Relaxed structures from a DFT study of Th at the coincidence interface of Ir(111) with β-Si3N4(0001)

They can include metastable forms and reference structures, such as a clean host or a free molecule. Learned potentials proposed many of the starting structures, and made any amorphous part.

A slab (Ir124N96Si72Th), relaxed in r2SCAN with the first 67 atoms held:
293
Lattice="13.5935 0 0 -6.7967 11.7723 0 0 0 34.08" pbc="T T F"
N 4.512 0.007 15.265
N 11.263 1.143 15.309
N 2.021 1.412 15.267
N 6.974 1.462 15.267
Si 5.238 1.579 15.294
N 4.63 4.959 15.343
N 0.153 5.286 15.309
N 8.916 5.365 15.309
N -2.256 8.92 15.267
N 1.944 9.202 15.343
N 6.962 9.406 15.343
Si -1.286 10.365 15.294
Si -4.009 11.622 15.294
Si -1.24 2.526 15.41
Si 9.57 3.73 15.41
Si -1.59 5.539 15.41
Si 5.612 6.444 15.424
Si 2.74 7.608 15.424
Si 5.184 9.514 15.424
N 11.308 3.931 15.517
N 4.512 7.856 15.495
Si 10.638 0.276 16.682
Si 7.883 1.437 16.733
Si 1.588 2.211 16.733
N 4.718 2.366 16.71
N 2.419 3.825 16.675
Si 4.221 4.007 16.731
Si 1.216 5.178 16.682
Si 8.479 6.34 16.682
N 6.784 6.451 16.665
N 2.16 6.59 16.665
N -4.545 8.058 16.675
Si -2.731 8.146 16.733
Si 7.99 9.528 16.731
Si 1.325 10.032 16.731
N -0.345 10.422 16.71
N 4.593 10.525 16.665
N -4.431 10.778 16.71
N 2.068 11.683 16.675
N -0.155 2.509 16.801
N 9.012 2.798 16.801
N -2.118 6.487 16.801
Ir 4.514 1.592 18.641
Ir 10.074 1.666 18.585
Ir 0.295 3.995 18.585
Ir 9.963 6.134 18.585
Ir -3.658 10.989 18.641
Ir -0.913 10.986 18.641
Ir -0.835 1.588 18.661
Ir 8.554 3.848 18.661
Ir 7.115 6.255 18.73
Ir -0.98 6.359 18.661
Ir 1.825 6.401 18.73
Ir 4.596 10.91 18.73
Ir 11.308 3.931 18.84
Ir 3.032 3.961 18.783
Ir 5.827 3.951 18.783
Ir 8.624 8.521 18.783
Ir 0.473 8.669 18.783
Ir 7.236 10.947 18.783
Ir 1.879 11.084 18.783
Ir 1.815 1.53 18.889
Ir 7.179 1.582 18.889
Ir 4.49 6.31 18.857
Ir 3.184 8.647 18.857
Ir 5.862 8.61 18.857
Ir -2.255 8.682 18.889
N 4.512 0.007 6.501
N 11.309 3.932 6.519
N 4.512 7.856 6.519
N 11.292 1.085 6.722
N 2.057 1.45 6.714
N 6.989 1.412 6.714
N 4.493 5.014 6.718
N 0.189 5.34 6.722
N 8.852 5.369 6.722
N -2.307 8.933 6.714
N 2.061 9.293 6.718
N 6.983 9.259 6.718
Si 2.811 0.054 6.942
Si 5.403 1.457 6.942
Si -1.474 10.283 6.942
Si 12.12 2.436 6.958
Si 9.609 3.977 6.958
Si -1.396 5.381 6.958
Si 5.325 6.362 6.957
Si 2.812 7.899 6.957
Si 5.399 9.306 6.957
N 9.045 0.006 8.085
Si 10.8 0.193 8.063
Si 8.007 1.433 8.056
Si 1.53 2.321 8.056
N 4.709 2.465 8.139
N 2.246 3.934 8.085
Si 4.002 4.121 8.058
Si 1.207 5.36 8.063
Si 8.326 6.241 8.063
N 9.041 7.854 8.085
Si -2.798 8.041 8.056
Si 8.002 9.281 8.059
Si 1.533 10.165 8.059
N -0.255 10.38 8.139
N -4.512 10.722 8.139
N -0.256 2.537 8.157
N 9.087 2.872 8.157
N -2.092 6.385 8.157
N 6.54 6.459 8.157
N 2.288 6.797 8.157
N 4.707 10.31 8.157
N 4.512 0.007 9.529
N 11.336 1.014 9.582
N 1.973 1.447 9.572
N 7.029 1.486 9.572
Si 5.262 1.638 9.603
Si -1.248 2.469 9.625
Si 9.524 3.765 9.625
N 11.309 3.931 9.559
N 4.536 4.942 9.579
N 0.229 5.413 9.582
N 8.769 5.367 9.582
Si -1.536 5.561 9.625
Si 5.549 6.394 9.625
Si 2.728 7.689 9.625
N 4.512 7.856 9.558
N -2.262 8.861 9.571
N 1.978 9.292 9.579
N 7.023 9.332 9.579
Si 5.26 9.484 9.625
Si -1.248 10.314 9.603
Si -4.072 11.614 9.603
N 9.046 0.005 11.026
Si 10.809 0.187 11.016
Si 8.009 1.441 11.006
Si 1.522 2.319 11.006
N -0.25 2.49 11.048
N 4.749 2.5 11.02
N 9.044 2.89 11.049
N 2.247 3.935 11.026
Si 4.01 4.12 11.016
Si 1.208 5.37 11.016
Si 8.316 6.237 11.016
N -2.054 6.414 11.048
N 6.546 6.412 11.047
N 2.244 6.816 11.047
N 9.039 7.854 11.026
Si -2.792 8.035 11.006
Si 7.998 9.288 11.016
Si 1.528 10.158 11.016
N -0.244 10.328 11.02
N 4.745 10.339 11.047
N -4.562 10.738 11.02
N 4.512 0.007 12.428
N 2 1.443 12.445
N 7.012 1.465 12.445
N -2.272 8.886 12.445
N 11.326 1.043 12.459
Si 5.239 1.629 12.451
Si -1.246 2.493 12.494
Si 9.543 3.751 12.494
N 11.309 3.932 12.507
N 4.53 4.974 12.465
N 0.208 5.39 12.459
N 8.799 5.361 12.459
Si -1.558 5.55 12.494
Si 5.557 6.423 12.495
Si 2.749 7.667 12.495
N 4.512 7.856 12.501
N 2.007 9.281 12.465
N 6.999 9.312 12.465
Si 5.23 9.477 12.495
Si -1.244 10.34 12.451
Si -4.052 11.598 12.451
Si 10.815 0.194 13.895
Si 8.011 1.446 13.879
Si 1.516 2.318 13.879
N -0.255 2.485 13.935
N 4.743 2.499 13.879
N 9.041 2.897 13.935
N 2.251 3.941 13.936
Si 4.031 4.121 13.905
Si 1.199 5.372 13.895
Si 8.319 6.228 13.895
N -2.047 6.413 13.935
N 6.559 6.426 13.922
N 2.25 6.797 13.922
N 9.033 7.855 13.936
Si -2.789 8.03 13.879
Si 7.987 9.306 13.905
Si 1.518 10.139 13.905
N -0.243 10.334 13.879
N 4.727 10.344 13.922
N -4.558 10.734 13.879
N 2.252 11.771 13.936
Ir 11.31 0.816 20.849
Ir 8.61 5.476 20.843
Ir 0.403 5.493 20.852
Ir -4.984 10.182 20.95
Ir 0.42 0.785 20.995
Ir 3.204 0.76 20.955
Ir 5.831 0.759 20.952
Ir 8.595 0.813 21.024
Ir -0.934 3.138 21.001
Ir 1.763 3.14 21.017
Ir 4.486 3.136 20.952
Ir 9.945 3.147 20.999
Ir 7.236 3.153 20.994
Ir -2.28 5.498 20.999
Ir 3.114 5.494 20.967
Ir 5.867 5.467 20.984
Ir -3.623 7.824 21.018
Ir -0.919 7.845 20.998
Ir 7.251 7.816 20.97
Ir 1.772 7.876 20.983
Ir 4.51 7.851 21.017
Ir 0.443 10.229 20.968
Ir 3.167 10.238 20.972
Ir 5.9 10.214 20.98
Ir -2.283 10.255 20.952
Ir 1.789 0 23.188
Ir 4.512 0.003 23.208
Ir 7.232 0.003 23.198
Ir 9.965 0.004 23.175
Ir 0.422 2.351 23.194
Ir 3.147 2.357 23.172
Ir 5.871 2.359 23.197
Ir 8.591 2.367 23.204
Ir 11.304 2.356 23.181
Ir -0.919 4.707 23.179
Ir 1.795 4.719 23.183
Ir 4.498 4.707 23.183
Ir 7.22 4.723 23.196
Ir 9.95 4.72 23.181
Ir -2.269 7.064 23.203
Ir 0.447 7.062 23.185
Ir 3.138 7.078 23.193
Ir 5.869 7.054 23.191
Ir 8.582 7.063 23.189
Ir -3.634 9.418 23.177
Ir -0.914 9.422 23.215
Ir 1.791 9.437 23.203
Ir 4.521 9.427 23.193
Ir 7.243 9.415 23.182
Ir 5.87 11.761 23.188
Ir 1.791 1.569 25.407
Ir 4.496 1.565 25.376
Ir 7.227 1.553 25.425
Ir 9.96 1.574 25.377
Ir 12.665 1.571 25.398
Ir 0.428 3.93 25.386
Ir 3.138 3.924 25.382
Ir 5.869 3.926 25.394
Ir 8.592 3.929 25.398
Ir 11.313 3.926 25.393
Ir -0.913 6.276 25.388
Ir 1.779 6.278 25.389
Ir 4.508 6.283 25.395
Ir 7.236 6.276 25.402
Ir 9.955 6.277 25.387
Ir -2.258 8.649 25.424
Ir 5.872 8.637 25.395
Ir 8.598 8.63 25.388
Ir 3.132 8.651 25.412
Ir -3.64 10.996 25.374
Ir -0.914 10.99 25.448
Ir 1.789 10.992 25.448
Ir 4.513 11.007 25.386
Ir 7.229 10.994 25.386
Ir 0.436 8.655 25.464
Ir 0.435 0.789 27.573
Ir 3.157 0.782 27.566
Ir 11.303 0.783 27.564
Ir 5.856 0.859 27.583
Ir 8.605 0.865 27.581
Ir -0.924 3.142 27.568
Ir 1.782 3.135 27.565
Ir 7.226 3.149 27.574
Ir 4.49 3.173 27.56
Ir 9.976 3.172 27.579
Ir -2.301 5.461 27.58
Ir 0.439 5.499 27.565
Ir 3.164 5.466 27.57
Ir 5.881 5.499 27.568
Ir 8.581 5.506 27.569
Ir -3.646 7.843 27.571
Ir -0.987 7.805 27.586
Ir 1.855 7.809 27.583
Ir 4.52 7.846 27.575
Ir 7.231 7.839 27.561
Ir -5.045 10.209 27.563
Ir -2.363 10.18 27.584
Ir 3.228 10.178 27.577
Ir 5.912 10.212 27.576
Th 0.431 10.203 28.474
